Relaxed structures from a DFT study of acac adsorbed on Pt(111)

They can include metastable forms and reference structures, such as a clean host or a free molecule. Learned potentials proposed many of the starting structures, and made any amorphous part.

A slab (C5H7O2Pt76), relaxed in rev-vdW-DF2 with the first 38 atoms held:
90
Lattice="12.1874 0 0 -6.0937 10.5546 0 0 0 25" pbc="T T F"
Pt 0 0 6
Pt 4.811 0.555 6
Pt 9.622 1.111 6
Pt 2.245 1.667 6
Pt 7.056 2.222 6
Pt -0.321 2.777 6
Pt 4.49 3.333 6
Pt 9.301 3.889 6
Pt 1.924 4.444 6
Pt 6.735 5 6
Pt -0.641 5.555 6
Pt 4.169 6.111 6
Pt -3.207 6.666 6
Pt 1.604 7.222 6
Pt 6.414 7.777 6
Pt -0.962 8.333 6
Pt 3.849 8.888 6
Pt -3.528 9.444 6
Pt 1.283 9.999 6
Pt 3.207 0.37 8.283
Pt 8.018 0.926 8.283
Pt 0.641 1.481 8.283
Pt 5.452 2.037 8.283
Pt 10.263 2.592 8.283
Pt 2.886 3.148 8.283
Pt 7.697 3.703 8.283
Pt 0.321 4.259 8.283
Pt 5.132 4.814 8.283
Pt -2.245 5.37 8.283
Pt 2.566 5.925 8.283
Pt 7.377 6.481 8.283
Pt 0 7.036 8.283
Pt 4.811 7.592 8.283
Pt -2.566 8.147 8.283
Pt 2.245 8.703 8.283
Pt -5.132 9.258 8.283
Pt -0.321 9.814 8.283
Pt 4.49 10.369 8.283
Pt 1.612 0.168 10.537
Pt 6.422 0.731 10.54
Pt 3.859 1.838 10.536
Pt 8.671 2.394 10.533
Pt 6.103 3.51 10.534
Pt 8.348 5.179 10.533
Pt 5.784 6.28 10.532
Pt 3.216 7.392 10.533
Pt -4.156 7.948 10.537
Pt 0.64 8.511 10.531
Pt 5.461 9.06 10.534
Pt -1.919 9.615 10.538
Pt 2.895 10.168 10.534
Pt 11.245 1.3 10.559
Pt 1.288 2.955 10.581
Pt -1.265 4.072 10.571
Pt 3.516 4.613 10.561
Pt 0.959 5.725 10.573
Pt -1.585 6.826 10.571
Pt 4.839 0.534 12.842
Pt 9.621 1.081 12.822
Pt 2.295 1.606 12.827
Pt 7.068 2.202 12.836
Pt 4.538 3.301 12.832
Pt 9.277 3.866 12.803
Pt 6.749 4.987 12.841
Pt 4.211 6.11 12.822
Pt -3.208 6.659 12.839
Pt 1.641 7.252 12.799
Pt 6.436 7.757 12.835
Pt -0.945 8.339 12.838
Pt 3.878 8.878 12.836
Pt -3.504 9.414 12.842
Pt 1.301 9.993 12.84
Pt 6.121 10.505 12.833
Pt -0.296 2.711 12.876
Pt 1.987 4.412 12.877
Pt -0.64 5.562 12.938
O -0.588 2.941 15.04
O 1.848 4.749 15.038
C -0.498 5.364 15.044
C -1.071 4.036 15.412
C 0.935 5.511 15.431
H -1.094 6.169 15.491
H 9.206 4.767 16.061
H 0.844 7.545 16.086
H 9.516 3.03 16.428
C -2.226 4.03 16.373
C 1.268 6.587 16.425
H 2.354 6.677 16.541
H -1.87 4.331 17.374
H 0.805 6.352 17.398

A slab (C5H7O2Pt76), relaxed in rev-vdW-DF2 with the first 38 atoms held:
90
Lattice="12.1874 0 0 -6.0937 10.5546 0 0 0 25" pbc="T T F"
Pt 0 0 6
Pt 4.811 0.555 6
Pt 9.622 1.111 6
Pt 2.245 1.667 6
Pt 7.056 2.222 6
Pt -0.321 2.777 6
Pt 4.49 3.333 6
Pt 9.301 3.889 6
Pt 1.924 4.444 6
Pt 6.735 5 6
Pt -0.641 5.555 6
Pt 4.169 6.111 6
Pt -3.207 6.666 6
Pt 1.604 7.222 6
Pt 6.414 7.777 6
Pt -0.962 8.333 6
Pt 3.849 8.888 6
Pt -3.528 9.444 6
Pt 1.283 9.999 6
Pt 3.207 0.37 8.283
Pt 8.018 0.926 8.283
Pt 0.641 1.481 8.283
Pt 5.452 2.037 8.283
Pt 10.263 2.592 8.283
Pt 2.886 3.148 8.283
Pt 7.697 3.703 8.283
Pt 0.321 4.259 8.283
Pt 5.132 4.814 8.283
Pt -2.245 5.37 8.283
Pt 2.566 5.925 8.283
Pt 7.377 6.481 8.283
Pt 0 7.036 8.283
Pt 4.811 7.592 8.283
Pt -2.566 8.147 8.283
Pt 2.245 8.703 8.283
Pt -5.132 9.258 8.283
Pt -0.321 9.814 8.283
Pt 4.49 10.369 8.283
Pt 6.409 0.748 10.536
Pt 11.228 1.303 10.549
Pt 8.659 2.412 10.539
Pt 6.098 3.522 10.527
Pt 3.52 4.633 10.548
Pt 8.345 5.191 10.534
Pt 5.776 6.297 10.534
Pt -1.608 6.856 10.531
Pt 3.199 7.41 10.539
Pt -4.173 7.971 10.538
Pt 0.63 8.521 10.536
Pt 5.448 9.071 10.528
Pt -1.93 9.635 10.543
Pt 2.881 10.183 10.535
Pt 1.611 0.202 10.565
Pt 3.832 1.852 10.565
Pt 1.288 2.96 10.583
Pt -1.27 4.062 10.569
Pt 0.967 5.73 10.567
Pt 4.832 0.558 12.839
Pt 9.6 1.121 12.818
Pt 7.058 2.238 12.841
Pt 4.529 3.347 12.799
Pt 9.266 3.921 12.838
Pt 6.732 5.02 12.835
Pt -0.681 5.622 12.837
Pt 4.18 6.146 12.816
Pt -3.22 6.685 12.84
Pt 1.597 7.278 12.836
Pt 6.413 7.786 12.838
Pt -0.969 8.36 12.841
Pt 3.841 8.909 12.836
Pt -3.527 9.433 12.84
Pt 1.279 10.023 12.836
Pt 6.083 10.526 12.802
Pt 2.263 1.652 12.937
Pt -0.361 2.832 12.876
Pt 1.895 4.513 12.87
C 2.114 1.845 15.041
O -0.234 2.462 15.03
O 2.215 4.269 15.036
C 0.682 1.709 15.433
C 2.704 3.171 15.393
H 2.707 1.038 15.489
H 4.618 2.41 16.005
H -5.349 10.237 16.108
C 3.885 3.168 16.322
H 4.352 4.159 16.349
C 0.351 0.654 16.449
H 11.455 0.588 16.593
H 3.548 2.892 17.337
H 0.847 0.885 17.406

A slab (C5H7O2Pt76), relaxed in rev-vdW-DF2 with the first 38 atoms held:
90
Lattice="12.1874 0 0 -6.0937 10.5546 0 0 0 25" pbc="T T F"
Pt 0 0 6
Pt 4.811 0.555 6
Pt 9.622 1.111 6
Pt 2.245 1.667 6
Pt 7.056 2.222 6
Pt -0.321 2.777 6
Pt 4.49 3.333 6
Pt 9.301 3.889 6
Pt 1.924 4.444 6
Pt 6.735 5 6
Pt -0.641 5.555 6
Pt 4.169 6.111 6
Pt -3.207 6.666 6
Pt 1.604 7.222 6
Pt 6.414 7.777 6
Pt -0.962 8.333 6
Pt 3.849 8.888 6
Pt -3.528 9.444 6
Pt 1.283 9.999 6
Pt 3.207 0.37 8.283
Pt 8.018 0.926 8.283
Pt 0.641 1.481 8.283
Pt 5.452 2.037 8.283
Pt 10.263 2.592 8.283
Pt 2.886 3.148 8.283
Pt 7.697 3.703 8.283
Pt 0.321 4.259 8.283
Pt 5.132 4.814 8.283
Pt -2.245 5.37 8.283
Pt 2.566 5.925 8.283
Pt 7.377 6.481 8.283
Pt 0 7.036 8.283
Pt 4.811 7.592 8.283
Pt -2.566 8.147 8.283
Pt 2.245 8.703 8.283
Pt -5.132 9.258 8.283
Pt -0.321 9.814 8.283
Pt 4.49 10.369 8.283
Pt 1.603 0.182 10.524
Pt 11.226 1.298 10.536
Pt 3.854 1.844 10.522
Pt 8.665 2.403 10.538
Pt 1.285 2.969 10.536
Pt 6.1 3.505 10.534
Pt -1.272 4.083 10.534
Pt 3.531 4.618 10.531
Pt 8.348 5.179 10.532
Pt 5.78 6.291 10.531
Pt 3.204 7.399 10.549
Pt -4.167 7.96 10.528
Pt 6.442 0.717 10.567
Pt 0.983 5.765 10.579
Pt -1.584 6.866 10.571
Pt 0.651 8.511 10.571
Pt 5.42 9.071 10.585
Pt -1.909 9.617 10.555
Pt 2.885 10.17 10.588
Pt 0.035 0.029 12.831
Pt 4.8 0.605 12.808
Pt 9.645 1.133 12.828
Pt 2.259 1.674 12.829
Pt 7.072 2.244 12.84
Pt -0.299 2.783 12.835
Pt 4.504 3.334 12.834
Pt 9.321 3.887 12.837
Pt 1.943 4.446 12.838
Pt 6.758 4.991 12.83
Pt -0.618 5.523 12.844
Pt 4.205 6.068 12.799
Pt -3.208 6.645 12.824
Pt 6.464 7.76 12.826
Pt -3.535 9.457 12.814
Pt -0.977 8.294 12.887
Pt 3.936 8.873 12.895
Pt 1.251 10.03 12.918
Pt 1.633 7.237 12.959
O 3.453 8.344 14.838
C 2.137 8.097 14.906
C 1.332 9.415 14.917
O -0.947 8.629 15.01
H 1.939 10.171 15.439
C -0.022 9.329 15.494
H 2.417 6.151 15.786
H 0.737 6.753 15.907
C 1.795 7.042 15.945
H 5.896 0.61 16.536
C -0.31 10.088 16.751
H 2.026 7.449 16.947
H -1.327 9.886 17.106
H 0.43 9.842 17.528

A slab (C5H7O2Pt76), relaxed in rev-vdW-DF2 with the first 38 atoms held:
90
Lattice="12.1874 0 0 -6.0937 10.5546 0 0 0 25" pbc="T T F"
Pt 0 0 6
Pt 4.811 0.555 6
Pt 9.622 1.111 6
Pt 2.245 1.667 6
Pt 7.056 2.222 6
Pt -0.321 2.777 6
Pt 4.49 3.333 6
Pt 9.301 3.889 6
Pt 1.924 4.444 6
Pt 6.735 5 6
Pt -0.641 5.555 6
Pt 4.169 6.111 6
Pt -3.207 6.666 6
Pt 1.604 7.222 6
Pt 6.414 7.777 6
Pt -0.962 8.333 6
Pt 3.849 8.888 6
Pt -3.528 9.444 6
Pt 1.283 9.999 6
Pt 3.207 0.37 8.283
Pt 8.018 0.926 8.283
Pt 0.641 1.481 8.283
Pt 5.452 2.037 8.283
Pt 10.263 2.592 8.283
Pt 2.886 3.148 8.283
Pt 7.697 3.703 8.283
Pt 0.321 4.259 8.283
Pt 5.132 4.814 8.283
Pt -2.245 5.37 8.283
Pt 2.566 5.925 8.283
Pt 7.377 6.481 8.283
Pt 0 7.036 8.283
Pt 4.811 7.592 8.283
Pt -2.566 8.147 8.283
Pt 2.245 8.703 8.283
Pt -5.132 9.258 8.283
Pt -0.321 9.814 8.283
Pt 4.49 10.369 8.283
Pt 1.59 0.186 10.53
Pt 6.415 0.743 10.537
Pt 11.215 1.285 10.537
Pt 3.845 1.849 10.527
Pt 8.654 2.403 10.535
Pt 1.271 2.958 10.533
Pt -1.297 4.07 10.539
Pt 3.53 4.629 10.547
Pt 0.954 5.74 10.532
Pt 0.651 8.512 10.524
Pt -1.925 9.63 10.529
Pt 2.892 10.167 10.528
Pt 6.107 3.54 10.558
Pt 8.33 5.195 10.589
Pt 5.783 6.294 10.555
Pt -1.627 6.848 10.563
Pt 3.231 7.37 10.604
Pt -4.173 7.958 10.562
Pt 5.468 9.046 10.579
Pt -0.007 0.028 12.841
Pt 4.814 0.561 12.834
Pt 9.611 1.114 12.835
Pt 2.231 1.674 12.835
Pt 7.051 2.222 12.834
Pt -0.334 2.777 12.835
Pt 4.474 3.294 12.8
Pt 9.296 3.856 12.839
Pt 1.893 4.431 12.815
Pt -0.63 5.541 12.829
Pt 1.562 7.242 12.838
Pt -0.95 8.361 12.813
Pt 3.826 8.933 12.84
Pt -3.516 9.487 12.8
Pt 1.278 10.009 12.835
Pt 6.703 5.008 12.947
Pt 4.103 6.128 12.894
Pt -3.178 6.642 12.888
Pt 6.415 7.813 12.916
O 4.683 5.621 14.82
C 6.02 5.702 14.896
C 6.488 7.174 14.913
O -3.299 6.948 15.012
H 5.717 7.761 15.435
C 7.823 7.414 15.491
H 6.212 3.742 15.77
H 7.697 4.732 15.902
C 6.6 4.756 15.936
H -4.637 9.248 16.515
C -4.266 8.233 16.739
H 6.273 5.092 16.937
H -3.23 8.288 17.089
H 7.267 7.821 17.523
